Relaxed structures from a DFT study of the Ga vacancy at the threading edge (a-type) dislocation in GaN (P63mc)

They can include metastable forms and reference structures, such as a clean host or a free molecule. Learned potentials proposed many of the starting structures, and made any amorphous part.

The defect in the dipole's cell (Ga339N340, charge +3), relaxed in r2SCAN:
679
Lattice="27.1054 0 -0.0001 1.511 27.6512 -0.0001 0 0 10.3674" pbc="T T T"
Ga 4.139 4.696 0.011
Ga 7.858 4.71 0.01
Ga 1.946 7.349 0.001
Ga 4.792 7.808 0.002
Ga 7.203 7.823 0.001
Ga 27.193 10.051 0
Ga 2.998 10.401 0.003
Ga 8.983 10.437 0.001
Ga 5.99 10.639 0.004
Ga 22.581 12.548 0
Ga 4.441 13.3 0.002
Ga 7.519 13.317 0.001
Ga 26.963 15.784 0
Ga 22.398 18.079 0.048
Ga 25.294 18.501 0
Ga 21.054 23.707 0.004
N 21.627 19.916 0.109
N 19.526 6.995 1.946
N 22.744 7.019 1.948
N 16.317 7.061 1.947
N 5.211 7.801 1.947
N 6.785 7.811 1.947
N 17.974 9.795 1.938
N 21.082 9.759 1.939
N 24.18 9.846 1.941
N 14.9 9.945 1.94
N 11.871 10.139 1.942
N 27.221 10.053 1.943
N 3.038 10.384 1.931
N 8.942 10.422 1.929
N 5.989 10.663 1.917
N 19.524 12.527 1.929
N 22.577 12.557 1.934
N 16.504 12.692 1.932
N 25.582 12.772 1.938
N 13.51 12.913 1.937
N 1.432 13.076 1.937
N 10.535 13.139 1.934
N 4.435 13.306 1.932
N 7.528 13.325 1.931
N 21.034 15.239 1.918
N 18.059 15.406 1.92
N 24.02 15.458 1.932
N 15.098 15.682 1.934
N 26.96 15.791 1.943
N 12.098 15.882 1.935
N 2.876 16.001 1.937
N 9.064 16.037 1.935
N 5.967 16.077 1.936
N 19.628 18.056 1.869
N 16.738 18.438 1.935
N 25.329 18.503 1.947
N 13.714 18.62 1.934
N 1.265 18.702 1.939
N 4.373 18.804 1.94
N 7.514 18.821 1.939
N 10.64 18.756 1.937
N 18.746 21.122 1.889
N 23.427 21.172 1.927
N 15.549 21.293 1.928
N 26.55 21.34 1.939
N 12.352 21.436 1.941
N 2.662 21.478 1.946
N 5.898 21.544 1.946
N 9.131 21.528 1.945
N 19.527 1.527 1.957
N 16.198 1.579 1.958
N 22.865 1.572 1.959
N 12.827 1.73 1.959
N 26.258 1.719 1.96
N 2.569 1.9 1.965
N 9.429 1.911 1.964
N 6.003 2.074 1.974
N 17.883 4.269 1.952
N 21.171 4.257 1.953
N 24.484 4.329 1.956
N 14.585 4.361 1.955
N 0.743 4.488 1.963
N 11.242 4.523 1.962
N 4.18 4.702 1.98
N 7.818 4.718 1.98
N 25.973 7.138 1.952
N 13.109 7.204 1.95
N 2.117 7.358 1.957
N 9.874 7.404 1.956
N 22.483 18.009 1.956
N 21.044 23.637 1.981
N 17.556 23.852 1.962
N 24.546 23.89 1.963
N 14.166 24.045 1.952
N 27.948 24.073 1.956
N 4.198 24.212 1.954
N 10.828 24.195 1.952
N 7.516 24.255 1.954
N 19.361 26.455 1.963
N 22.721 26.462 1.964
N 15.962 26.615 1.958
N 26.141 26.629 1.96
N 2.445 26.804 1.959
N 12.571 26.797 1.957
N 5.837 26.954 1.962
N 9.191 26.952 1.961
Ga 22.263 19.812 2.382
Ga 17.859 0.669 2.585
Ga 21.199 0.672 2.586
Ga 14.487 0.808 2.586
Ga 24.587 0.814 2.588
Ga 0.889 0.984 2.591
Ga 11.099 0.983 2.588
Ga 4.311 1.148 2.59
Ga 7.691 1.148 2.589
Ga 16.223 3.427 2.585
Ga 19.525 3.374 2.585
Ga 22.836 3.416 2.587
Ga 12.892 3.567 2.588
Ga 26.187 3.551 2.59
Ga 2.481 3.728 2.598
Ga 9.511 3.743 2.596
Ga 6 3.936 2.605
Ga 17.909 6.11 2.585
Ga 21.14 6.096 2.586
Ga 14.686 6.202 2.585
Ga 24.38 6.166 2.587
Ga 0.53 6.316 2.588
Ga 11.455 6.358 2.585
Ga 3.808 6.502 2.6
Ga 8.19 6.522 2.599
Ga 19.52 8.83 2.587
Ga 16.398 8.9 2.587
Ga 22.655 8.854 2.589
Ga 13.324 9.048 2.589
Ga 25.762 8.973 2.593
Ga 1.698 9.188 2.6
Ga 10.297 9.243 2.596
Ga 4.605 9.582 2.597
Ga 7.385 9.598 2.596
Ga 17.974 11.621 2.587
Ga 21.06 11.582 2.589
Ga 24.138 11.675 2.592
Ga 14.944 11.788 2.585
Ga 27.15 11.9 2.593
Ga 11.949 11.999 2.587
Ga 3.001 12.222 2.594
Ga 8.977 12.261 2.591
Ga 5.986 12.441 2.596
Ga 19.508 14.328 2.588
Ga 22.588 14.363 2.591
Ga 16.498 14.519 2.583
Ga 25.582 14.6 2.595
Ga 13.531 14.764 2.582
Ga 1.428 14.916 2.591
Ga 10.536 14.98 2.585
Ga 4.439 15.123 2.592
Ga 7.509 15.142 2.59
Ga 21.048 16.99 2.616
Ga 18.059 17.199 2.572
Ga 24.044 17.248 2.635
Ga 15.148 17.526 2.582
Ga 26.921 17.634 2.591
Ga 12.132 17.722 2.582
Ga 2.846 17.829 2.59
Ga 5.948 17.906 2.587
Ga 9.061 17.867 2.584
Ga 19.685 19.735 2.635
Ga 17 20.266 2.583
Ga 25.073 20.326 2.612
Ga 13.893 20.451 2.577
Ga 28.2 20.527 2.586
Ga 4.297 20.634 2.583
Ga 10.714 20.588 2.579
Ga 7.51 20.653 2.582
Ga 19.217 22.925 2.589
Ga 22.908 22.937 2.605
Ga 15.793 23.12 2.578
Ga 26.309 23.157 2.583
Ga 2.556 23.307 2.583
Ga 12.456 23.269 2.579
Ga 5.866 23.377 2.583
Ga 9.157 23.362 2.581
Ga 21.046 25.555 2.584
Ga 17.624 25.702 2.584
Ga 24.473 25.725 2.588
Ga 14.226 25.881 2.583
Ga 27.883 25.902 2.588
Ga 4.168 26.048 2.586
Ga 10.852 26.034 2.584
Ga 7.513 26.094 2.585
N 21.774 19.871 4.33
N 14.481 0.834 4.55
N 16.217 3.447 4.546
N 19.524 3.394 4.546
N 22.839 3.441 4.547
N 12.887 3.59 4.549
N 17.91 6.119 4.538
N 21.136 6.107 4.539
N 14.698 6.207 4.538
N 24.366 6.177 4.54
N 0.477 6.317 4.54
N 11.51 6.352 4.538
N 3.641 6.498 4.538
N 8.358 6.516 4.536
N 19.517 8.83 4.531
N 16.395 8.893 4.53
N 22.654 8.852 4.533
N 13.328 9.031 4.532
N 25.758 8.963 4.534
N 1.683 9.166 4.538
N 10.312 9.216 4.536
N 4.564 9.558 4.513
N 7.427 9.574 4.512
N 17.964 11.612 4.524
N 21.06 11.577 4.527
N 24.149 11.664 4.53
N 14.932 11.771 4.527
N 27.16 11.885 4.535
N 11.935 11.972 4.531
N 3.007 12.2 4.526
N 8.97 12.237 4.524
N 5.986 12.401 4.516
N 19.498 14.323 4.515
N 22.593 14.354 4.521
N 16.493 14.511 4.521
N 25.574 14.606 4.536
N 13.521 14.742 4.528
N 1.432 14.898 4.531
N 10.524 14.96 4.527
N 4.443 15.101 4.527
N 7.499 15.119 4.525
N 21.037 16.991 4.517
N 18.094 17.222 4.498
N 15.171 17.513 4.525
N 26.89 17.621 4.535
N 12.139 17.709 4.529
N 2.834 17.818 4.534
N 5.943 17.896 4.532
N 9.058 17.855 4.53
N 20.219 19.813 4.469
N 17.211 20.247 4.545
N 13.955 20.447 4.54
N 28.142 20.527 4.547
N 4.28 20.639 4.541
N 10.73 20.589 4.538
N 7.509 20.657 4.538
N 15.817 23.115 4.546
N 26.282 23.167 4.55
N 2.547 23.326 4.547
N 12.464 23.282 4.544
N 5.865 23.395 4.544
N 9.159 23.378 4.543
N 14.226 25.903 4.549
N 17.852 0.695 4.551
N 21.203 0.701 4.552
N 24.591 0.847 4.551
N 0.896 1.024 4.555
N 11.091 1.016 4.553
N 4.319 1.192 4.561
N 7.683 1.19 4.56
N 26.19 3.58 4.551
N 2.489 3.766 4.563
N 9.505 3.777 4.562
N 6.001 4.015 4.581
N 23.958 17.297 4.557
N 24.879 20.309 4.558
N 19.245 22.914 4.56
N 22.843 22.954 4.56
N 21.04 25.587 4.557
N 17.625 25.719 4.553
N 24.467 25.749 4.555
N 27.882 25.933 4.552
N 4.172 26.081 4.552
N 7.513 26.122 4.55
N 10.848 26.063 4.55
Ga 16.196 1.604 5.176
Ga 19.527 1.551 5.177
Ga 22.867 1.6 5.178
Ga 12.831 1.749 5.178
Ga 26.251 1.742 5.18
Ga 2.561 1.917 5.181
Ga 9.434 1.925 5.179
Ga 6.001 2.086 5.182
Ga 17.885 4.283 5.175
Ga 21.168 4.273 5.176
Ga 24.472 4.345 5.177
Ga 14.595 4.372 5.175
Ga 0.716 4.491 5.18
Ga 11.268 4.521 5.177
Ga 4.138 4.696 5.195
Ga 7.858 4.71 5.194
Ga 19.524 7 5.175
Ga 22.727 7.025 5.176
Ga 16.331 7.062 5.174
Ga 25.92 7.14 5.177
Ga 13.163 7.199 5.173
Ga 1.946 7.348 5.186
Ga 10.046 7.391 5.183
Ga 4.791 7.808 5.186
Ga 7.203 7.823 5.185
Ga 17.972 9.787 5.177
Ga 21.077 9.754 5.179
Ga 24.171 9.841 5.182
Ga 14.908 9.933 5.176
Ga 11.897 10.128 5.18
Ga 27.193 10.051 5.186
Ga 2.998 10.401 5.187
Ga 8.983 10.437 5.185
Ga 5.99 10.639 5.188
Ga 19.517 12.513 5.18
Ga 22.582 12.546 5.183
Ga 16.495 12.675 5.176
Ga 25.581 12.773 5.186
Ga 13.503 12.893 5.176
Ga 1.434 13.075 5.183
Ga 10.532 13.133 5.179
Ga 4.441 13.3 5.186
Ga 7.519 13.317 5.185
Ga 21.039 15.217 5.184
Ga 18.054 15.392 5.177
Ga 24.001 15.473 5.207
Ga 15.086 15.658 5.175
Ga 26.963 15.783 5.185
Ga 12.089 15.867 5.177
Ga 2.879 15.994 5.184
Ga 9.053 16.03 5.18
Ga 5.964 16.076 5.182
Ga 19.64 18.034 5.218
Ga 22.387 18.148 5.212
Ga 16.752 18.407 5.178
Ga 25.301 18.495 5.204
Ga 13.723 18.604 5.176
Ga 1.242 18.695 5.187
Ga 4.363 18.805 5.181
Ga 7.508 18.823 5.179
Ga 10.639 18.75 5.177
Ga 18.93 21.113 5.233
Ga 23.133 21.13 5.244
Ga 15.627 21.281 5.181
Ga 26.454 21.336 5.199
Ga 12.373 21.44 5.175
Ga 2.63 21.487 5.181
Ga 9.133 21.536 5.176
Ga 5.888 21.554 5.177
Ga 21.058 23.721 5.187
Ga 17.562 23.879 5.18
Ga 24.533 23.907 5.193
Ga 14.17 24.062 5.176
Ga 27.936 24.092 5.181
Ga 4.193 24.23 5.178
Ga 10.826 24.211 5.175
Ga 7.513 24.269 5.176
Ga 19.359 26.494 5.178
Ga 22.729 26.501 5.179
Ga 15.961 26.643 5.178
Ga 26.139 26.657 5.182
Ga 2.443 26.828 5.18
Ga 12.569 26.819 5.177
Ga 5.838 26.972 5.179
Ga 9.187 26.968 5.178
N 19.526 1.529 7.141
N 16.197 1.58 7.141
N 22.866 1.574 7.143
N 12.83 1.726 7.143
N 26.257 1.719 7.144
N 2.568 1.899 7.149
N 9.431 1.909 7.148
N 17.882 4.27 7.136
N 21.171 4.258 7.137
N 24.484 4.331 7.14
N 14.585 4.361 7.139
N 0.743 4.489 7.147
N 11.243 4.521 7.146
N 19.526 6.997 7.13
N 22.744 7.022 7.132
N 16.316 7.061 7.13
N 25.973 7.141 7.136
N 13.109 7.204 7.134
N 2.115 7.362 7.142
N 9.873 7.404 7.14
N 5.209 7.803 7.131
N 6.784 7.811 7.131
N 17.973 9.796 7.121
N 21.081 9.762 7.123
N 14.9 9.946 7.124
N 24.179 9.852 7.125
N 11.87 10.14 7.126
N 27.215 10.065 7.129
N 3.036 10.387 7.115
N 8.941 10.422 7.113
N 5.988 10.664 7.101
N 19.521 12.528 7.113
N 22.575 12.565 7.117
N 16.505 12.696 7.117
N 25.565 12.806 7.127
N 13.509 12.914 7.121
N 1.426 13.083 7.121
N 10.534 13.14 7.118
N 4.431 13.308 7.116
N 7.526 13.326 7.115
N 21.027 15.224 7.098
N 18.06 15.423 7.109
N 23.962 15.542 7.136
N 15.096 15.685 7.119
N 26.943 15.805 7.125
N 12.098 15.883 7.119
N 2.866 16.003 7.122
N 9.062 16.038 7.119
N 5.963 16.078 7.121
N 19.614 18.107 7.115
N 22.27 18.301 7.127
N 16.74 18.432 7.11
N 25.273 18.521 7.131
N 13.72 18.617 7.117
N 1.23 18.697 7.127
N 4.359 18.802 7.125
N 7.51 18.821 7.123
N 10.642 18.755 7.121
N 23.14 21.119 7.144
N 15.653 21.257 7.133
N 26.454 21.316 7.145
N 12.382 21.428 7.129
N 2.631 21.469 7.134
N 5.89 21.54 7.131
N 9.137 21.525 7.13
N 17.586 23.817 7.146
N 14.183 24.029 7.137
N 27.936 24.063 7.141
N 4.193 24.207 7.139
N 10.834 24.189 7.137
N 7.516 24.252 7.138
N 19.361 26.46 7.147
N 22.72 26.469 7.148
N 15.971 26.604 7.143
N 26.138 26.628 7.145
N 2.442 26.8 7.143
N 12.576 26.791 7.141
N 9.193 26.949 7.145
N 5.836 26.951 7.146
N 6.003 2.072 7.158
N 4.179 4.703 7.164
N 7.818 4.718 7.164
N 19.04 21.008 7.169
N 21.041 23.674 7.158
N 24.533 23.887 7.152
Ga 21.038 16.993 7.743
Ga 20.533 19.721 7.706
Ga 17.203 20.225 7.747
Ga 24.83 20.336 7.741
Ga 17.857 0.67 7.768
Ga 21.2 0.675 7.769
Ga 14.49 0.801 7.769
Ga 24.586 0.813 7.772
Ga 0.887 0.982 7.774
Ga 11.101 0.978 7.772
Ga 4.311 1.147 7.774
Ga 7.692 1.146 7.772
Ga 16.222 3.427 7.769
Ga 19.525 3.375 7.769
Ga 22.836 3.417 7.77
Ga 12.893 3.565 7.771
Ga 26.187 3.551 7.774
Ga 2.481 3.728 7.782
Ga 9.512 3.742 7.78
Ga 6 3.936 7.788
Ga 17.909 6.111 7.768
Ga 21.14 6.097 7.769
Ga 14.685 6.202 7.769
Ga 24.38 6.168 7.771
Ga 0.53 6.318 7.772
Ga 11.455 6.357 7.768
Ga 3.807 6.503 7.784
Ga 8.189 6.522 7.783
Ga 19.52 8.832 7.771
Ga 16.398 8.9 7.771
Ga 22.655 8.857 7.773
Ga 13.323 9.048 7.772
Ga 25.761 8.977 7.777
Ga 1.693 9.194 7.783
Ga 10.296 9.243 7.78
Ga 4.603 9.583 7.781
Ga 7.383 9.598 7.78
Ga 17.972 11.622 7.77
Ga 21.059 11.586 7.772
Ga 24.135 11.683 7.776
Ga 14.945 11.791 7.769
Ga 27.136 11.92 7.775
Ga 11.949 11.999 7.771
Ga 2.994 12.226 7.777
Ga 8.976 12.261 7.774
Ga 5.984 12.442 7.78
Ga 19.498 14.331 7.772
Ga 22.579 14.372 7.78
Ga 16.502 14.529 7.764
Ga 25.541 14.656 7.774
Ga 13.531 14.766 7.766
Ga 1.41 14.925 7.774
Ga 10.535 14.981 7.769
Ga 4.431 15.126 7.775
Ga 7.506 15.144 7.774
Ga 18.079 17.237 7.766
Ga 23.861 17.411 7.764
Ga 15.16 17.532 7.765
Ga 26.86 17.648 7.777
Ga 12.137 17.725 7.765
Ga 2.822 17.833 7.772
Ga 5.94 17.907 7.77
Ga 9.06 17.868 7.768
Ga 13.949 20.444 7.755
Ga 28.138 20.523 7.763
Ga 4.28 20.632 7.766
Ga 10.729 20.586 7.761
Ga 7.509 20.652 7.765
Ga 19.274 22.884 7.769
Ga 22.859 22.896 7.757
Ga 15.821 23.096 7.761
Ga 26.282 23.144 7.765
Ga 2.545 23.301 7.766
Ga 12.466 23.263 7.763
Ga 5.864 23.374 7.766
Ga 9.159 23.36 7.765
Ga 21.045 25.562 7.77
Ga 17.636 25.681 7.765
Ga 24.466 25.719 7.77
Ga 14.233 25.87 7.766
Ga 27.878 25.895 7.77
Ga 4.165 26.044 7.769
Ga 10.855 26.03 7.767
Ga 7.513 26.092 7.769
N 17.852 0.694 9.736
N 21.203 0.701 9.736
N 14.481 0.835 9.733
N 24.592 0.849 9.735
N 0.896 1.024 9.738
N 11.091 1.016 9.736
N 4.319 1.193 9.744
N 7.683 1.19 9.743
N 16.217 3.447 9.73
N 19.524 3.394 9.73
N 22.839 3.441 9.731
N 12.887 3.59 9.732
N 26.191 3.58 9.734
N 2.489 3.767 9.746
N 9.504 3.777 9.745
N 17.91 6.119 9.722
N 21.136 6.108 9.722
N 14.698 6.207 9.722
N 24.366 6.177 9.724
N 0.477 6.317 9.723
N 11.51 6.352 9.722
N 3.642 6.498 9.721
N 8.358 6.516 9.72
N 19.517 8.83 9.715
N 16.395 8.893 9.714
N 22.654 8.853 9.716
N 13.328 9.031 9.715
N 25.758 8.963 9.717
N 1.683 9.167 9.721
N 10.312 9.216 9.72
N 4.564 9.558 9.697
N 7.427 9.574 9.696
N 17.964 11.613 9.709
N 21.061 11.578 9.711
N 24.148 11.665 9.713
N 14.932 11.771 9.711
N 27.16 11.885 9.716
N 11.935 11.972 9.715
N 3.007 12.2 9.71
N 8.97 12.237 9.708
N 5.986 12.401 9.699
N 19.5 14.326 9.701
N 22.589 14.357 9.71
N 16.493 14.512 9.703
N 25.578 14.607 9.712
N 13.521 14.742 9.712
N 1.432 14.899 9.714
N 10.524 14.96 9.711
N 4.443 15.101 9.71
N 7.499 15.119 9.709
N 21.041 16.997 9.668
N 18.084 17.222 9.694
N 23.953 17.309 9.696
N 15.169 17.514 9.712
N 26.885 17.623 9.721
N 12.137 17.708 9.713
N 2.834 17.818 9.716
N 5.942 17.896 9.715
N 9.057 17.855 9.713
N 20.363 19.87 9.712
N 17.191 20.24 9.712
N 24.885 20.316 9.719
N 13.948 20.446 9.717
N 28.147 20.527 9.724
N 4.281 20.638 9.722
N 10.728 20.589 9.719
N 7.509 20.657 9.721
N 19.243 22.924 9.744
N 22.845 22.962 9.74
N 15.818 23.119 9.73
N 26.283 23.173 9.735
N 2.547 23.327 9.73
N 12.464 23.283 9.727
N 5.865 23.395 9.728
N 9.159 23.379 9.727
N 21.041 25.581 9.747
N 17.625 25.721 9.733
N 24.467 25.755 9.738
N 14.226 25.904 9.731
N 27.883 25.935 9.734
N 4.172 26.082 9.735
N 7.513 26.122 9.734
N 10.848 26.063 9.733
N 6.001 4.015 9.764
Ga 19.644 18.078 10.301
Ga 18.894 21.095 10.296
Ga 23.194 21.151 10.333
Ga 15.617 21.28 10.332
Ga 26.464 21.334 10.346
Ga 16.197 1.604 10.36
Ga 19.527 1.551 10.36
Ga 22.867 1.6 10.361
Ga 12.831 1.749 10.361
Ga 26.252 1.743 10.363
Ga 2.561 1.917 10.365
Ga 9.434 1.925 10.363
Ga 6.001 2.087 10.365
Ga 17.885 4.284 10.358
Ga 21.168 4.273 10.359
Ga 24.472 4.345 10.36
Ga 14.596 4.372 10.358
Ga 0.716 4.492 10.363
Ga 11.268 4.522 10.36
Ga 19.525 7 10.358
Ga 22.727 7.025 10.359
Ga 16.332 7.062 10.357
Ga 25.92 7.14 10.361
Ga 13.163 7.199 10.357
Ga 10.046 7.391 10.366
Ga 17.972 9.787 10.36
Ga 21.077 9.755 10.362
Ga 24.17 9.842 10.365
Ga 14.908 9.933 10.359
Ga 11.897 10.128 10.364
Ga 19.519 12.515 10.363
Ga 16.495 12.676 10.358
Ga 25.583 12.773 10.364
Ga 13.503 12.893 10.359
Ga 1.434 13.075 10.366
Ga 10.532 13.133 10.362
Ga 21.036 15.229 10.366
Ga 18.054 15.392 10.355
Ga 24.009 15.476 10.362
Ga 15.086 15.658 10.356
Ga 12.088 15.867 10.36
Ga 2.879 15.994 10.366
Ga 9.052 16.03 10.363
Ga 5.964 16.076 10.365
Ga 16.747 18.414 10.357
Ga 13.72 18.605 10.357
Ga 1.243 18.696 10.364
Ga 4.363 18.805 10.363
Ga 7.508 18.823 10.361
Ga 10.638 18.751 10.36
Ga 12.369 21.44 10.352
Ga 2.633 21.487 10.358
Ga 9.132 21.536 10.357
Ga 5.889 21.554 10.359
Ga 17.563 23.882 10.36
Ga 24.536 23.915 10.363
Ga 14.169 24.064 10.357
Ga 27.938 24.095 10.362
Ga 4.194 24.231 10.36
Ga 10.825 24.212 10.358
Ga 7.513 24.27 10.36
Ga 19.359 26.491 10.36
Ga 22.727 26.499 10.362
Ga 15.961 26.644 10.359
Ga 26.14 26.659 10.363
Ga 2.443 26.83 10.363
Ga 12.569 26.82 10.36
Ga 5.838 26.972 10.362
Ga 9.187 26.969 10.361
